Relaxed structures from a DFT study of one HF molecule in borophosphosilicate glass with three B and two P to 14 Si (modelled as Si28B6P4O75)

They can include metastable forms, forms that only their symmetry keeps from distorting, and reference structures, such as a clean host or a free molecule. Many lattices were held, and may come from another functional. Learned potentials proposed many of the starting structures, and made any amorphous part.

A cell of the film with one added HF (6 B, 1 F, 1 H, 75 O, 4 P and 28 Si atoms), relaxed in r2SCAN+rVV10:
115
Lattice="11.6022 -0.2262 0.2442 -0.2275 11.764 -0.137 0.246 -0.1383 11.7051" pbc="T T T"
O 1.306 8.796 0.049
Si 5.9 8.559 0.073
O 8.38 1.571 0.346
O 4.89 9.801 0.271
O 10.766 0.52 0.402
O 5.255 7.144 0.537
O 9.889 3.659 0.585
O 2.526 3.327 0.832
O 8.34 10.839 0.785
Si 10.27 5.181 0.938
O 7.245 8.758 0.945
Si 9.314 0.495 1.103
O 0.194 5.506 1.219
O 4.79 0.573 1.299
P 1.909 9.088 1.439
O 2.611 10.495 1.369
Si 4.244 10.761 1.389
B 7.959 9.764 1.525
O 4.386 4.86 1.578
O 6.92 5.55 1.802
Si 5.388 6.121 1.788
P 3.061 4.108 1.933
O 2.786 8.023 1.928
O 9.292 5.763 2.069
B 0.948 5.867 2.299
O 0.631 9.312 2.325
B 8.017 6.144 2.363
O 2.14 5.222 2.566
O 9.479 0.883 2.681
O 8.309 9.689 2.838
O 4.962 10.378 2.779
O 3.422 3.257 3.195
O 0.517 6.792 3.205
O 5.065 6.796 3.197
O 7.85 7.136 3.275
Si 0.137 8.321 3.553
Si 8.586 8.46 3.85
O 10.161 8.215 3.951
O 7.452 0.888 4.069
P 9.016 0.782 4.168
Si 4.549 10.23 4.33
O 2.946 10.319 4.373
O 5.31 2.26 4.676
Si 3.799 2.816 4.709
Si 4.919 7.205 4.732
O 9.409 2.184 4.781
O 9.321 11.432 4.804
O 0.823 8.838 4.9
O 5.023 8.807 4.906
Si 6.261 1.062 5.185
O 2.866 1.611 5.225
O 0.292 1.942 5.176
O 5.244 11.424 5.178
O 3.493 6.653 5.253
O 7.912 8.64 5.303
O 1.26 5.078 5.477
Si 1.823 9.952 5.485
O 6.156 6.624 5.633
O 3.656 4.084 5.705
O 1.094 11.357 5.782
Si 10.539 2.397 5.949
Si 1.489 1.184 5.96
Si 2.771 5.418 5.985
O 10.663 4.011 6.076
B 11.571 5.009 6.098
Si 7.37 7.481 6.287
O 11.158 6.268 6.527
O 6.907 1.489 6.598
O 8.64 6.436 6.615
O 2.6 9.239 6.704
P 9.961 6.924 7.284
O 10.058 8.388 7.278
O 10.13 1.814 7.383
O 1.423 1.718 7.479
O 2.663 5.781 7.547
O 6.92 8.104 7.686
H 11.048 9.226 7.779
F 0.214 9.982 7.894
Si 6.844 1.271 8.196
Si 3.069 9.446 8.217
O 4.551 8.862 8.422
O 5.665 0.231 8.542
O 3.025 11.037 8.503
O 8.232 0.656 8.728
O 9.98 6.301 8.718
Si 9.722 1.266 8.841
Si 5.801 7.939 8.826
O 3.594 1.866 8.895
Si 2.008 2.218 8.895
O 6.54 2.665 8.965
O 1.805 3.795 9.01
Si 2.161 5.357 9.025
O 5.39 6.385 8.985
Si 4.217 0.408 9.221
O 2.122 8.713 9.29
O 0.801 6.104 9.418
O 10.676 0.13 9.471
B 4.701 5.551 9.819
O 9.745 2.525 9.876
O 3.354 5.722 10.038
Si 10.991 6.541 10.002
O 1.249 1.497 10.119
O 6.483 8.394 10.211
O 11.202 8.109 10.289
Si 0.963 9.164 10.305
O 5.324 4.505 10.404
Si 6.291 3.244 10.466
O 0.691 10.72 10.459
Si 11.759 0.128 10.683
O 4.311 0.255 10.823
O 7.724 3.688 11.082
Si 9.058 2.814 11.318
O 10.298 5.881 11.279
O 5.657 2.134 11.454
B 4.989 0.997 11.753

A cell of the film with one added HF (6 B, 1 F, 1 H, 75 O, 4 P and 28 Si atoms), relaxed in r2SCAN+rVV10:
115
Lattice="11.6022 -0.2262 0.2442 -0.2275 11.764 -0.137 0.246 -0.1383 11.7051" pbc="T T T"
O 1.464 8.868 -0.019
Si 5.837 8.534 0.084
O 10.726 0.42 0.308
O 8.375 1.555 0.281
O 4.819 9.762 0.313
O 9.849 3.659 0.579
O 5.218 7.11 0.562
O 8.279 10.819 0.727
Si 10.231 5.176 0.943
O 7.194 8.739 0.929
Si 9.287 0.462 1.039
O 2.484 3.289 0.993
O 0.168 5.525 1.2
O 4.802 0.559 1.292
P 1.909 9.134 1.436
O 2.588 10.552 1.438
Si 4.23 10.762 1.424
B 7.898 9.764 1.493
H 1.078 2.778 1.571
O 4.364 4.842 1.611
O 6.904 5.537 1.84
Si 5.377 6.109 1.826
P 3.044 4.146 2.045
O 2.761 8.08 1.987
F 0.306 2.627 2.134
O 9.274 5.765 2.091
O 0.55 9.309 2.197
B 0.898 5.895 2.291
B 8.002 6.151 2.388
O 9.443 0.839 2.612
O 2.116 5.29 2.567
O 8.229 9.72 2.812
O 4.954 10.385 2.809
O 0.46 6.824 3.184
O 5.047 6.779 3.236
O 3.39 3.362 3.34
O 7.825 7.166 3.274
Si 0.087 8.366 3.482
Si 8.544 8.51 3.835
O 10.12 8.278 3.898
O 7.448 0.912 4.037
P 9.017 0.782 4.107
Si 4.546 10.246 4.361
O 2.949 10.427 4.425
O 5.296 2.245 4.699
O 9.434 2.188 4.69
Si 3.795 2.812 4.817
Si 4.943 7.197 4.777
O 0.808 8.94 4.778
O 9.311 11.435 4.756
O 4.967 8.804 4.93
Si 6.284 1.061 5.178
O 0.288 1.908 5.2
O 5.289 11.414 5.199
O 2.86 1.593 5.294
O 3.551 6.597 5.331
O 7.902 8.706 5.301
O 1.309 5.041 5.466
Si 1.793 9.99 5.47
O 6.217 6.663 5.652
Si 10.536 2.427 5.876
O 3.678 4.039 5.867
Si 1.47 1.199 6.031
O 10.68 4.039 5.96
B 11.608 5.017 6.049
O 1.084 11.359 5.953
Si 2.784 5.389 6.058
Si 7.436 7.528 6.305
O 11.239 6.27 6.504
O 6.941 1.489 6.584
O 8.745 6.55 6.604
O 2.502 9.185 6.669
O 10.072 1.9 7.322
P 10.093 7.016 7.28
O 10.312 8.451 7.332
O 1.398 1.817 7.523
O 2.595 5.791 7.601
O 6.952 8.122 7.712
Si 6.863 1.25 8.176
Si 3.047 9.345 8.16
O 4.486 8.67 8.345
O 5.704 0.18 8.509
O 3.09 10.926 8.489
O 8.259 0.668 8.721
O 10.059 6.307 8.694
Si 9.739 1.31 8.778
Si 5.806 7.874 8.807
O 3.608 1.768 8.877
Si 2.051 2.219 8.944
O 6.514 2.637 8.939
O 5.505 6.291 8.983
Si 2.186 5.379 9.109
Si 4.258 0.322 9.198
O 1.962 3.793 9.16
O 1.994 8.659 9.159
O 10.748 0.175 9.332
O 0.809 6.057 9.56
B 4.736 5.535 9.822
O 9.773 2.536 9.854
O 3.412 5.841 10.05
Si 10.982 6.521 10.032
O 1.275 1.486 10.157
O 6.378 8.393 10.215
Si 0.967 9.134 10.293
O 0.678 10.692 10.267
Si 6.275 3.211 10.44
O 5.249 4.43 10.407
O 11.199 8.081 10.383
Si 11.754 0.116 10.605
O 4.362 0.182 10.802
O 7.707 3.675 11.039
Si 9.052 2.814 11.284
O 10.228 5.869 11.282
O 5.661 2.095 11.433
B 5.017 0.947 11.731

A cell of the film with one added HF (6 B, 1 F, 1 H, 75 O, 4 P and 28 Si atoms), relaxed in r2SCAN+rVV10:
115
Lattice="11.6022 -0.2262 0.2442 -0.2275 11.764 -0.137 0.246 -0.1383 11.7051" pbc="T T T"
Si 5.864 8.552 0.087
O 10.746 0.507 0.346
O 8.341 1.532 0.266
O 4.854 9.781 0.337
O 9.811 3.614 0.646
O 5.256 7.119 0.55
O 2.542 3.318 0.844
O 8.341 10.826 0.766
Si 10.232 5.14 0.948
O 7.232 8.755 0.926
Si 9.294 0.491 1.044
O 0.16 5.459 1.222
O 4.742 0.561 1.313
P 1.963 9.026 1.374
B 7.94 9.761 1.511
O 2.601 10.46 1.482
Si 4.226 10.754 1.45
O 4.37 4.862 1.651
O 6.906 5.543 1.844
Si 5.377 6.125 1.828
O 2.814 7.968 1.919
P 3.044 4.093 1.965
O 0.557 9.1 2.048
O 9.278 5.781 2.068
B 0.902 5.826 2.312
B 8.005 6.151 2.383
O 9.425 0.96 2.612
O 2.099 5.192 2.583
O 8.267 9.709 2.83
O 4.986 10.405 2.827
O 3.383 3.234 3.229
O 0.462 6.749 3.213
O 5.08 6.834 3.227
O 7.844 7.15 3.291
Si 0.118 8.317 3.438
F -0.033 11.258 3.447
Si 8.575 8.484 3.841
O 10.154 8.263 3.905
O 7.453 0.92 4.086
P 9.006 0.878 4.101
H 10.725 11.181 4.167
Si 4.551 10.265 4.372
O 2.961 10.488 4.402
O 5.282 2.23 4.692
O 9.417 2.251 4.734
Si 3.768 2.786 4.738
O 0.879 8.91 4.706
O 9.37 11.515 4.708
Si 4.941 7.219 4.771
O 4.958 8.824 4.948
Si 6.265 1.071 5.216
O 0.261 1.932 5.216
O 5.305 11.411 5.234
O 2.834 1.586 5.266
O 3.544 6.613 5.302
O 7.923 8.715 5.3
Si 1.794 10.013 5.417
O 1.282 5.075 5.475
O 3.653 4.046 5.744
O 6.212 6.683 5.652
Si 10.53 2.464 5.935
Si 1.459 1.195 6.022
O 10.668 4.071 6.032
Si 2.783 5.393 6.014
O 1.076 11.355 5.979
B 11.593 5.061 6.083
Si 7.418 7.557 6.313
O 11.222 6.316 6.522
O 6.925 1.509 6.616
O 8.726 6.584 6.638
O 2.539 9.219 6.611
P 10.077 7.06 7.302
O 10.293 8.496 7.343
O 10.06 1.896 7.357
O 1.397 1.831 7.51
O 2.651 5.745 7.575
O 6.903 8.174 7.699
Si 3.011 9.359 8.127
Si 6.847 1.251 8.21
O 4.428 8.659 8.39
O 5.699 0.168 8.534
O 3.07 10.931 8.498
O 8.249 0.668 8.743
O 10.046 6.355 8.713
Si 9.725 1.316 8.82
Si 5.783 7.902 8.82
O 3.617 1.77 8.854
Si 2.059 2.218 8.932
O 6.502 2.632 8.978
O 5.526 6.313 9.011
O 1.873 8.693 9.044
Si 2.204 5.371 9.083
Si 4.244 0.321 9.207
O 1.962 3.789 9.163
O 10.73 0.186 9.383
O 0.82 6.065 9.487
B 4.738 5.554 9.832
O 9.749 2.557 9.878
O 3.41 5.862 10.032
Si 10.998 6.502 10.038
O 1.3 1.46 10.138
O 6.384 8.435 10.213
Si 0.964 9.126 10.288
O 0.625 10.676 10.345
O 5.234 4.442 10.417
Si 6.245 3.213 10.475
O 11.206 8.04 10.485
Si 11.761 0.126 10.64
O 4.326 0.194 10.813
O 7.679 3.678 11.078
O 10.259 5.768 11.249
Si 9.019 2.812 11.308
O 5.63 2.098 11.464
O 1.87 8.708 11.578
B 4.965 0.958 11.755

A cell of the film with one added HF (6 B, 1 F, 1 H, 75 O, 4 P and 28 Si atoms), relaxed in r2SCAN+rVV10:
115
Lattice="11.6022 -0.2262 0.2442 -0.2275 11.764 -0.137 0.246 -0.1383 11.7051" pbc="T T T"
O 1.521 8.93 -0.037
Si 5.807 8.519 0.108
O 8.343 1.525 0.247
O 10.691 0.39 0.276
O 4.792 9.744 0.359
O 5.195 7.087 0.577
O 9.804 3.598 0.677
O 2.501 3.378 0.827
O 8.221 10.813 0.76
Si 9.254 0.438 1.014
Si 10.217 5.127 0.971
O 7.165 8.716 0.962
O 0.144 5.465 1.247
O 4.801 0.56 1.306
P 1.913 9.145 1.44
B 7.87 9.743 1.516
O 2.588 10.562 1.501
Si 4.231 10.768 1.458
O 4.378 4.824 1.719
O 6.894 5.547 1.871
Si 5.36 6.11 1.861
P 3.012 4.105 1.974
O 2.745 8.077 1.994
O 9.264 5.789 2.079
O 0.528 9.295 2.164
B 0.901 5.865 2.312
B 7.994 6.156 2.407
O 9.466 0.87 2.581
O 2.103 5.243 2.587
O 8.235 9.698 2.828
O 4.974 10.404 2.837
O 3.276 3.201 3.226
O 0.469 6.821 3.187
O 5.053 6.844 3.248
O 7.836 7.146 3.325
Si 0.096 8.366 3.469
O 10.132 8.269 3.927
Si 8.554 8.497 3.858
O 7.479 0.952 4.033
P 9.044 0.816 4.084
Si 4.572 10.281 4.391
O 2.976 10.471 4.456
O 5.285 2.246 4.605
O 9.478 2.225 4.657
Si 3.773 2.792 4.717
O 0.825 8.972 4.749
O 9.35 11.473 4.73
Si 4.94 7.238 4.792
O 4.987 8.843 4.972
Si 6.292 1.11 5.154
O 0.319 1.981 5.212
O 5.33 11.449 5.211
O 2.878 1.595 5.317
O 3.541 6.661 5.35
O 7.921 8.709 5.329
O 1.299 5.117 5.45
Si 1.796 10.021 5.465
O 3.682 4.078 5.694
O 6.206 6.678 5.666
Si 10.552 2.495 5.865
O 10.676 4.114 5.909
O 1.062 11.385 5.935
Si 1.48 1.225 6.046
B 11.605 5.088 6.034
Si 2.798 5.402 6.013
Si 7.421 7.535 6.322
O 11.229 6.336 6.523
O 6.913 1.589 6.561
O 8.732 6.548 6.623
O 2.471 9.203 6.672
O 10.085 2.012 7.32
P 10.059 6.998 7.325
O 10.24 8.448 7.438
O 1.412 1.821 7.544
O 2.652 5.681 7.585
O 6.958 8.118 7.738
Si 6.857 1.306 8.152
Si 3.045 9.315 8.157
O 4.467 8.6 8.305
O 5.733 0.192 8.467
O 3.133 10.885 8.516
O 8.271 0.752 8.672
O 10.043 6.272 8.716
H 9.513 9.257 8.674
Si 9.746 1.389 8.767
Si 5.8 7.856 8.821
O 3.627 1.726 8.885
Si 2.074 2.176 8.978
O 6.487 2.666 8.953
O 5.538 6.266 9.004
Si 2.22 5.325 9.099
O 1.976 8.627 9.139
Si 4.303 0.293 9.197
O 2.006 3.746 9.223
O 10.77 0.256 9.275
O 0.816 5.991 9.478
F 9.088 9.591 9.466
B 4.744 5.534 9.842
O 9.778 2.585 9.879
O 3.418 5.86 10.035
Si 11.005 6.437 10.042
O 1.303 1.414 10.172
O 6.314 8.398 10.236
O 0.591 10.636 10.194
Si 0.963 9.1 10.287
Si 6.262 3.219 10.465
O 5.231 4.435 10.456
O 11.24 7.972 10.455
Si 11.728 0.09 10.571
O 4.44 0.146 10.796
O 7.698 3.682 11.062
Si 9.033 2.807 11.307
O 10.252 5.734 11.259
O 5.667 2.094 11.454
B 5.043 0.935 11.74

A cell of the film with one added HF (6 B, 1 F, 1 H, 75 O, 4 P and 28 Si atoms), relaxed in r2SCAN+rVV10:
115
Lattice="11.6022 -0.2262 0.2442 -0.2275 11.764 -0.137 0.246 -0.1383 11.7051" pbc="T T T"
Si 5.76 8.584 0.119
O 1.494 8.883 0.079
O 10.718 0.462 0.357
O 8.33 1.518 0.353
O 4.738 9.792 0.424
O 5.147 7.142 0.562
O 2.484 3.492 0.701
O 9.736 3.635 0.75
O 8.3 10.794 0.773
Si 10.292 5.139 0.901
O 7.115 8.767 0.984
Si 9.28 0.445 1.093
O 4.725 0.619 1.294
O 0.139 5.387 1.367
P 1.901 9.163 1.542
B 7.892 9.741 1.53
Si 4.173 10.834 1.498
O 2.531 10.604 1.554
O 4.395 4.828 1.694
O 6.911 5.597 1.75
O 9.272 6.042 1.752
Si 5.369 6.128 1.816
P 3.025 4.1 1.902
O 2.774 8.143 2.122
B 8.013 6.242 2.241
O 0.512 9.284 2.257
B 0.92 5.813 2.394
O 2.137 5.192 2.637
O 9.488 0.84 2.665
O 8.284 9.669 2.831
O 4.924 10.529 2.885
O 3.298 3.06 3.046
O 5.096 6.811 3.236
O 0.517 6.789 3.259
O 7.86 7.108 3.281
Si 0.092 8.323 3.541
Si 8.557 8.452 3.857
O 10.125 8.188 3.983
O 7.489 0.835 4.088
P 9.054 0.754 4.165
Si 4.537 10.285 4.429
O 5.281 2.137 4.506
O 2.942 10.446 4.525
Si 3.78 2.719 4.564
O 9.43 2.171 4.761
Si 4.93 7.226 4.771
O 0.794 8.946 4.821
O 9.391 11.418 4.797
O 4.975 8.83 4.93
Si 6.277 1.055 5.169
O 2.854 1.589 5.249
O 0.296 1.958 5.213
O 3.512 6.663 5.303
O 7.881 8.686 5.304
O 5.306 11.411 5.303
O 3.738 4.073 5.429
Si 1.753 10.006 5.527
O 1.311 5.068 5.558
O 6.168 6.687 5.701
Si 10.543 2.454 5.932
Si 2.867 5.335 5.938
Si 1.482 1.225 6.03
O 10.676 4.069 5.978
O 1.044 11.392 5.967
B 11.605 5.045 6.097
Si 7.398 7.542 6.337
O 11.207 6.303 6.519
O 6.874 1.618 6.559
O 8.708 6.55 6.623
O 2.389 9.187 6.754
P 10.052 7.039 7.277
O 10.13 1.96 7.403
O 10.262 8.473 7.35
O 1.44 1.856 7.517
O 2.972 5.43 7.534
O 6.981 8.14 7.767
Si 6.83 1.367 8.156
O 4.51 8.752 8.247
Si 3.056 9.415 8.183
O 3.087 11.012 8.43
O 5.693 0.281 8.504
O 8.227 0.772 8.689
O 10.006 6.334 8.716
Si 9.723 1.351 8.838
Si 5.788 7.965 8.836
O 3.598 1.846 8.932
O 6.491 2.748 8.93
Si 2.023 2.232 8.978
Si 2.282 5.31 8.984
O 0.934 6.182 9.008
O 5.487 6.393 9.054
Si 4.248 0.387 9.195
O 1.836 3.793 9.252
O 2.119 8.745 9.294
O 10.681 0.168 9.386
H 8.502 6.329 9.77
B 4.729 5.602 9.864
Si 11.163 6.449 9.899
O 9.768 2.534 9.962
O 3.38 5.849 10.031
O 1.262 1.42 10.143
O 6.247 8.577 10.244
O 0.58 10.645 10.337
O 11.316 7.959 10.433
Si 1.012 9.121 10.38
Si 6.241 3.257 10.457
O 5.261 4.51 10.456
Si 11.714 0.096 10.64
F 8.021 6.468 10.569
O 4.339 0.168 10.792
O 7.674 3.642 11.095
O 10.681 5.524 11.092
O 5.597 2.11 11.391
Si 9.005 2.789 11.38
B 4.961 0.966 11.718

A cell of the film with one added HF (6 B, 1 F, 1 H, 75 O, 4 P and 28 Si atoms), relaxed in r2SCAN+rVV10:
115
Lattice="11.6022 -0.2262 0.2442 -0.2275 11.764 -0.137 0.246 -0.1383 11.7051" pbc="T T T"
O 1.398 8.847 0.078
Si 5.75 8.559 0.162
O 10.665 0.432 0.335
O 4.71 9.777 0.296
O 8.295 1.523 0.352
O 5.142 7.114 0.576
O 2.517 3.476 0.676
O 9.743 3.603 0.74
O 8.225 10.803 0.801
Si 10.324 5.1 0.89
Si 9.239 0.443 1.088
O 7.038 8.788 1.099
O 4.764 0.592 1.276
O 0.158 5.321 1.384
Si 4.17 10.803 1.422
P 1.891 9.15 1.511
O 2.527 10.592 1.47
B 7.869 9.751 1.586
O 4.442 4.774 1.691
O 6.946 5.595 1.738
O 9.312 6.011 1.747
Si 5.395 6.088 1.822
P 3.05 4.076 1.885
O 2.802 8.14 2.051
B 8.057 6.227 2.233
O 0.554 9.291 2.313
B 0.949 5.788 2.381
O 2.184 5.191 2.607
O 9.495 0.831 2.654
O 8.357 9.655 2.848
O 4.923 10.438 2.796
O 3.283 3.032 3.034
O 0.553 6.777 3.232
O 5.107 6.76 3.241
O 7.91 7.093 3.276
Si 0.138 8.298 3.576
Si 8.604 8.431 3.875
O 10.171 8.177 4.03
O 7.488 0.853 4.053
P 9.051 0.757 4.151
Si 4.55 10.249 4.355
O 5.272 2.129 4.484
O 2.955 10.419 4.46
Si 3.77 2.705 4.554
O 9.436 2.171 4.744
Si 4.934 7.2 4.767
O 9.366 11.422 4.8
O 4.988 8.807 4.892
O 0.866 8.874 4.871
Si 6.272 1.046 5.132
O 0.284 1.898 5.21
O 5.316 11.387 5.215
O 2.851 1.577 5.251
O 3.512 6.653 5.308
O 7.889 8.663 5.303
O 3.739 4.065 5.41
O 1.312 5.054 5.524
Si 1.822 9.973 5.525
O 6.163 6.67 5.706
Si 10.543 2.418 5.93
Si 2.861 5.319 5.927
Si 1.483 1.186 6.028
O 10.694 4.027 5.992
O 1.089 11.346 5.966
B 11.603 5.027 6.062
Si 7.398 7.521 6.336
O 11.183 6.294 6.414
O 6.856 1.594 6.534
O 8.684 6.514 6.613
O 2.55 9.212 6.748
P 10.046 6.982 7.258
O 10.1 1.916 7.388
O 10.236 8.42 7.356
O 1.42 1.817 7.513
O 2.952 5.396 7.526
O 6.947 8.147 7.752
Si 6.802 1.359 8.133
Si 3.064 9.463 8.238
O 5.633 0.301 8.465
O 4.545 8.884 8.473
O 3.016 11.062 8.472
O 10.051 6.223 8.636
O 8.186 0.744 8.678
Si 9.69 1.312 8.822
O 6.481 2.74 8.918
Si 5.804 7.972 8.866
O 3.558 1.892 8.957
Si 1.969 2.231 8.976
Si 2.237 5.298 8.97
O 0.933 6.218 9.001
O 5.435 6.416 9.049
Si 4.209 0.432 9.197
O 1.742 3.79 9.227
O 2.074 8.755 9.275
O 10.642 0.123 9.365
O 9.751 2.49 9.949
B 4.7 5.588 9.851
Si 11.114 6.418 9.869
O 3.353 5.792 10.024
O 1.21 1.406 10.134
O 6.455 8.426 10.298
O 0.541 10.624 10.336
Si 6.256 3.264 10.443
O 5.284 4.524 10.441
O 11.256 7.94 10.388
Si 0.948 9.092 10.36
H 7.979 7.635 10.461
Si 11.671 0.069 10.624
O 4.346 0.206 10.787
F 8.589 7.015 10.839
O 7.692 3.667 11.066
O 10.748 5.464 11.084
O 5.627 2.128 11.403
Si 9.002 2.781 11.366
B 4.988 0.982 11.716

A cell of the film with one added HF (6 B, 1 F, 1 H, 75 O, 4 P and 28 Si atoms), relaxed in r2SCAN+rVV10:
115
Lattice="11.586 -0.1033 0.2494 -0.1051 11.793 0.2544 0.2481 0.2535 11.7058" pbc="T T T"
O 8.374 1.183 0.436
Si 7.272 2.383 0.417
O 0.008 9.678 0.379
Si 1.835 6.951 0.737
O 2.15 8.584 0.846
O 0.253 6.733 0.899
O 5.879 1.775 1.014
O 1.905 11.066 1.003
O 9.577 8.018 1.061
Si 5.44 10.327 1.197
O 7.755 3.621 1.314
B 5.946 7.669 1.33
O 7.036 10.644 1.251
O 5.191 8.787 1.602
O 0.108 0.976 1.662
O 9.543 5.457 1.795
Si 10.373 6.809 1.8
O 2.693 6.22 1.895
Si 1.446 0.154 2.016
O 2.609 1.2 2.322
Si 8.924 4.071 2.335
O 4.777 11.337 2.281
Si 5.541 0.996 2.394
O 10.007 2.871 2.365
O 6.142 6.788 2.352
O 9.384 0.261 2.918
Si 10.518 1.434 2.872
O 6.876 0.859 3.256
O 10.634 7.336 3.341
B 3.223 1.762 3.393
O 4.577 1.87 3.357
Si 2.709 6.24 3.525
O 1.036 10.922 3.462
O 8.266 4.301 3.787
O 1.387 7.142 3.921
Si 5.691 7.059 3.906
Si 8.144 0.204 3.961
O 4.08 6.896 4.043
O 2.528 4.801 4.194
O 11.001 1.609 4.431
O 11.263 5.131 4.427
P 11.47 6.574 4.432
O 6.067 8.544 4.368
O 2.538 2.235 4.462
O 7.746 10.494 4.707
B 1.455 10.563 4.712
O 6.515 6.027 4.815
Si 7.54 4.822 5.122
O 2.712 10.896 5.121
O 8.537 1.143 5.225
Si 2.813 3.623 5.252
Si 6.512 9.699 5.386
O 0.548 9.893 5.467
O 5.298 10.753 5.601
Si 9.998 1.625 5.708
O 4.345 3.806 5.732
O 11.102 7.329 5.726
O 6.711 3.601 5.771
B 5.485 3.168 6.156
O 8.665 5.291 6.213
Si 0.317 8.569 6.345
Si 3.828 10.674 6.286
O 9.958 3.036 6.443
O 1.8 3.583 6.516
O 10.508 0.517 6.801
O 1.721 7.916 6.758
O 6.974 9.037 6.787
O 3.742 9.197 6.927
O 5.434 2.08 6.97
Si 9.427 4.31 7.265
O 3.674 11.861 7.363
B 2.774 8.418 7.505
O 0.874 1.358 7.805
O 10.857 8.772 7.759
Si 4.379 1.323 7.926
Si 1.71 2.763 7.908
O 10.758 4.979 7.964
F 1.69 10.048 8.194
P 10.98 0.781 8.276
Si 7.225 9.329 8.349
O 3.174 2.308 8.386
O 8.362 3.926 8.403
O 8.682 10.012 8.543
O 3.049 7.824 8.709
O 5.805 4.46 8.907
O 1.028 6.128 8.9
Si 10.221 9.701 8.883
O 6.058 10.31 8.892
O 0.899 3.692 8.961
O 3.542 5.25 9.013
O 10.164 1.673 9.087
O 11.004 11.124 9.084
O 7.223 7.972 9.211
H 1.893 10.164 9.196
O 5.152 0.848 9.255
P 11.565 4.865 9.313
B 4.872 5.366 9.328
Si 2.538 6.479 9.416
Si 7.317 4.277 9.554
O 5.232 6.459 10.088
Si 5.901 11.407 10.071
O 7.69 5.669 10.314
O 10.397 8.912 10.287
Si 6.749 6.979 10.382
O 10.77 4.912 10.527
O 2.202 10.257 10.471
O 7.406 11.813 10.52
O 7.219 3.089 10.619
O 2.528 6.668 11.014
O 5.153 10.822 11.392
O 6.747 7.734 11.803
Si 10.346 9.452 11.799
O 9.565 10.844 11.825
P 1.773 10.09 11.861
Si 8.227 11.72 11.913

A cell of the film with one added HF (6 B, 1 F, 1 H, 75 O, 4 P and 28 Si atoms), relaxed in r2SCAN+rVV10:
115
Lattice="11.586 -0.1033 0.2494 -0.1051 11.793 0.2544 0.2481 0.2535 11.7058" pbc="T T T"
Si 7.281 2.358 0.442
F 0.723 4.013 0.424
O -0.033 9.665 0.441
O 8.382 1.157 0.453
Si 1.841 6.992 0.728
O 2.146 8.62 0.818
O 1.871 11.099 0.836
O 0.254 6.783 0.874
O 5.892 1.741 1.031
O 9.542 7.987 1.056
Si 5.422 10.296 1.202
O 7.763 3.6 1.336
O 7.016 10.624 1.254
B 5.954 7.639 1.355
O 5.191 8.755 1.609
O 0.082 0.938 1.664
O 9.589 5.418 1.766
Si 10.379 6.8 1.786
Si 1.449 0.12 1.902
O 2.703 6.283 1.899
O 2.606 1.169 2.235
O 4.768 11.303 2.293
Si 5.529 0.963 2.404
O 9.986 2.846 2.425
Si 8.934 4.065 2.351
O 6.156 6.778 2.396
Si 10.523 1.406 2.895
O 9.37 0.249 2.951
O 6.847 0.832 3.297
B 3.183 1.749 3.312
O 4.542 1.84 3.337
O 10.63 7.303 3.337
O 1.105 10.849 3.346
Si 2.715 6.27 3.52
O 8.271 4.37 3.786
Si 5.69 7.074 3.938
O 1.386 7.152 3.949
Si 8.137 0.214 3.998
O 4.075 6.936 4.07
O 2.555 4.825 4.176
O 2.474 2.254 4.353
P 11.47 6.582 4.448
O 6.078 8.559 4.399
O 11.015 1.571 4.457
O 11.269 5.141 4.514
B 1.501 10.569 4.616
O 7.757 10.512 4.783
O 6.495 6.043 4.868
O 2.753 10.919 5.037
Si 7.535 4.839 5.132
O 8.536 1.183 5.241
Si 2.811 3.602 5.185
Si 6.525 9.697 5.435
O 0.594 9.949 5.428
Si 10.009 1.629 5.727
O 6.717 3.594 5.746
O 4.345 3.718 5.675
O 11.09 7.391 5.714
O 5.301 10.738 5.664
B 5.5 3.142 6.14
O 8.652 5.287 6.241
Si 0.299 8.641 6.307
Si 3.802 10.756 6.267
O 10 3.048 6.462
O 1.814 3.568 6.464
O 10.482 0.52 6.837
O 1.671 8.006 6.838
O 6.984 9.016 6.829
O 3.713 0.193 7.025
O 5.482 2.104 7.02
O 3.601 9.375 7.063
Si 9.421 4.303 7.28
B 2.783 8.406 7.529
O 10.878 8.867 7.74
O 0.9 1.359 7.76
Si 4.376 1.36 7.928
Si 1.731 2.763 7.862
O 10.72 5.02 8.013
P 11.015 0.782 8.291
O 3.189 2.361 8.387
O 8.37 3.883 8.416
Si 7.245 9.329 8.389
O 8.693 10.036 8.579
O 3.12 7.758 8.666
O 0.9 3.69 8.898
O 5.815 4.426 8.927
O 1.054 6.126 8.898
Si 10.236 9.727 8.914
O 6.057 10.292 8.911
O 3.555 5.213 9.05
O 10.227 1.67 9.133
O 11.072 11.123 9.084
O 5.101 0.807 9.248
P 11.602 4.862 9.294
B 4.888 5.335 9.349
O 7.261 7.975 9.257
Si 2.57 6.459 9.434
Si 7.326 4.247 9.569
O 5.258 6.438 10.087
Si 5.868 11.39 10.085
O 7.716 5.646 10.309
O 10.406 8.896 10.289
O 1.998 10.109 10.317
Si 6.772 6.956 10.4
O 7.362 11.831 10.537
O 7.234 3.07 10.644
O 10.866 4.864 10.562
O 2.553 6.699 11.012
O 5.126 10.793 11.401
H 0.255 4.489 11.522
P 1.721 10.071 11.744
O 6.759 7.679 11.835
Si 10.338 9.431 11.811
O 9.526 10.809 11.792
Si 8.205 11.701 11.916
